Relaxed structures: I41md NbAs(103) on Pnma ZrGe(001)

3 cells of NbAs(103) on 3 of ZrGe(001), with [3-1-1] along [1-10]; the film is strained by +2.1% and +0.2% in the plane and −0.8% along its normal. The learned potential PET-MAD placed the film on the substrate, for up to three pairs of terminations. DFT then relaxed up to 6 Å on each side of the interface, with the rest of the substrate held and the rest of the film rigid, and the same atoms of each slab alone.

The interface (30 As, 30 Ge, 30 Nb and 30 Zr atoms), relaxed in r2SCAN+rVV10:
120
Lattice="3.9027 7.0806 0 -7.8054 7.0806 0 0 0 38.4" pbc="T T F"
Ge -4.874 7.364 6.817
Ge -0.971 7.364 6.817
Ge 2.931 7.364 6.817
Zr 0.978 2.118 6.891
Zr -2.925 9.199 6.891
Zr 0.978 9.199 6.891
Ge -0.97 3.96 7.417
Ge -4.873 11.041 7.417
Ge -0.97 11.041 7.417
Zr -2.924 5.829 7.992
Zr 0.979 5.829 7.992
Zr -2.924 12.91 7.992
Zr -0.973 1.296 9.432
Zr -4.876 8.376 9.432
Zr -0.973 8.376 9.432
Ge -2.927 3.258 9.476
Ge 0.976 3.258 9.476
Ge -2.927 10.338 9.476
Ge -6.826 6.761 10.579
Ge -2.923 6.761 10.579
Ge 0.979 6.761 10.579
Zr -4.876 4.811 10.68
Zr -0.973 4.811 10.68
Zr -4.876 11.891 10.68
Zr 0.976 2.291 12.096
Zr -2.927 9.371 12.096
Zr 0.976 9.371 12.096
Ge -4.878 7.423 12.21
Ge -0.976 7.423 12.21
Ge 2.927 7.423 12.21
Ge -0.976 3.882 13.268
Ge -4.878 10.963 13.268
Ge -0.976 10.963 13.268
Zr -2.927 5.831 13.382
Zr 0.976 5.831 13.382
Zr -2.927 12.911 13.382
Zr -0.975 1.268 14.783
Zr -4.892 8.351 14.775
Zr -0.972 8.363 14.81
Ge -2.918 3.224 14.947
Ge -2.947 10.298 14.933
Ge 0.979 3.214 14.974
Zr -0.968 4.885 15.995
Ge -6.842 6.763 15.973
Ge -2.887 6.817 15.981
Ge 0.948 6.812 16.006
Zr -4.899 4.815 16.09
Zr -4.895 11.89 16.162
Zr 0.942 9.326 17.542
Zr -3.012 9.384 17.543
Zr 1.059 2.267 17.607
Ge -4.876 7.393 17.559
Ge 2.932 7.477 17.627
Ge -0.867 3.871 18.439
Zr -2.989 5.654 18.572
Zr 0.987 5.955 18.748
Ge -1.111 7.751 18.65
Ge -1.026 10.871 18.723
Ge -4.917 10.931 18.906
Zr -2.93 12.974 18.875
As 0.823 1.499 20.318
As -4.38 6.535 20.614
As -1.694 4.165 20.675
As -2.672 10.97 20.938
Nb 0.837 4.08 21.028
As 2.528 6.251 20.975
As -0.023 8.618 20.96
Nb -1.779 6.667 21.15
Nb -4.476 9.068 21.078
Nb -1.453 1.716 21.72
Nb -4.063 4.105 21.658
Nb -6.657 6.417 21.807
As -0.177 5.732 22.969
As -2.844 8.155 22.981
As -5.419 10.452 23.017
As 0.12 0.893 23.63
As -2.487 3.23 23.611
As -5.025 5.566 23.64
Nb 2.338 5.947 23.591
Nb -0.278 8.307 23.592
Nb -2.894 10.698 23.599
Nb 0.071 3.453 24.248
Nb -2.495 5.819 24.248
Nb -5.128 8.164 24.261
As 1.31 7.46 25.545
As -1.292 9.82 25.545
As -3.894 12.18 25.545
Nb -0.057 0.596 26.195
Nb -2.659 2.956 26.195
As -0.934 4.942 26.167
Nb -5.26 5.316 26.195
As -3.535 7.303 26.167
As -6.137 9.663 26.167
Nb 1.612 5.163 26.816
Nb -0.99 7.523 26.816
Nb -3.592 9.883 26.816
As -1.093 2.072 28.122
As -3.695 4.433 28.122
As -6.297 6.793 28.122
As 0.614 6.692 28.685
As -1.988 9.052 28.685
As -4.59 11.412 28.685
Nb -1.144 4.657 28.794
Nb -3.746 7.017 28.794
Nb -6.348 9.377 28.794
Nb 3.163 6.919 29.529
Nb 0.561 9.279 29.529
Nb -2.041 11.639 29.529
As 0.557 3.921 30.754
As -2.044 6.281 30.754
As -4.646 8.641 30.754
Nb 0.445 6.424 31.133
Nb -2.157 8.784 31.133
Nb -4.759 11.144 31.133
Nb 0.689 1.439 31.386
Nb -1.913 3.799 31.386
Nb -4.515 6.159 31.386
As 2.018 8.288 31.678
As -0.584 10.649 31.678
As -3.186 13.009 31.678

The strained slab of I41md NbAs(103) alone (30 As and 30 Nb atoms), relaxed in r2SCAN+rVV10:
60
Lattice="3.9027 7.0806 0 -7.8054 7.0806 0 0 0 25.6" pbc="T T F"
As 0.923 1.691 7.164
As -1.679 4.051 7.164
As -4.281 6.411 7.164
As 2.474 6.128 7.711
As -0.128 8.488 7.711
As -2.73 10.848 7.711
Nb 0.757 4.141 7.97
Nb -1.845 6.501 7.97
Nb -4.447 8.862 7.97
Nb -1.469 1.65 8.376
Nb -4.071 4.01 8.375
Nb -6.672 6.37 8.375
As -0.21 5.695 9.79
As -2.812 8.055 9.79
As -5.414 10.415 9.79
As 0.138 0.807 10.305
As -2.464 3.167 10.305
As -5.065 5.527 10.305
Nb 2.334 5.911 10.343
Nb -0.268 8.271 10.343
Nb -2.87 10.631 10.343
Nb 0.075 3.38 10.982
Nb -2.526 5.741 10.982
Nb -5.128 8.101 10.982
As 1.313 7.408 12.272
As -1.289 9.768 12.272
As -3.891 12.128 12.272
Nb -0.054 0.544 12.922
Nb -2.655 2.904 12.922
As -0.93 4.89 12.894
Nb -5.257 5.264 12.922
As -3.532 7.251 12.894
As -6.134 9.611 12.894
Nb 1.615 5.111 13.543
Nb -0.987 7.471 13.543
Nb -3.589 9.831 13.543
As -1.09 2.02 14.849
As -3.692 4.381 14.849
As -6.293 6.741 14.849
As 0.617 6.64 15.412
As -1.985 9 15.412
As -4.586 11.36 15.412
Nb -1.141 4.605 15.521
Nb -3.743 6.965 15.521
Nb -6.345 9.325 15.521
Nb 3.166 6.867 16.256
Nb 0.565 9.227 16.256
Nb -2.037 11.588 16.256
As 0.561 3.869 17.481
As -2.041 6.229 17.481
As -4.643 8.589 17.481
Nb 0.448 6.372 17.86
Nb -2.154 8.732 17.86
Nb -4.755 11.092 17.86
Nb 0.692 1.387 18.113
Nb -1.91 3.747 18.113
Nb -4.511 6.107 18.113
As 2.021 8.236 18.405
As -0.581 10.597 18.405
As -3.183 12.957 18.405
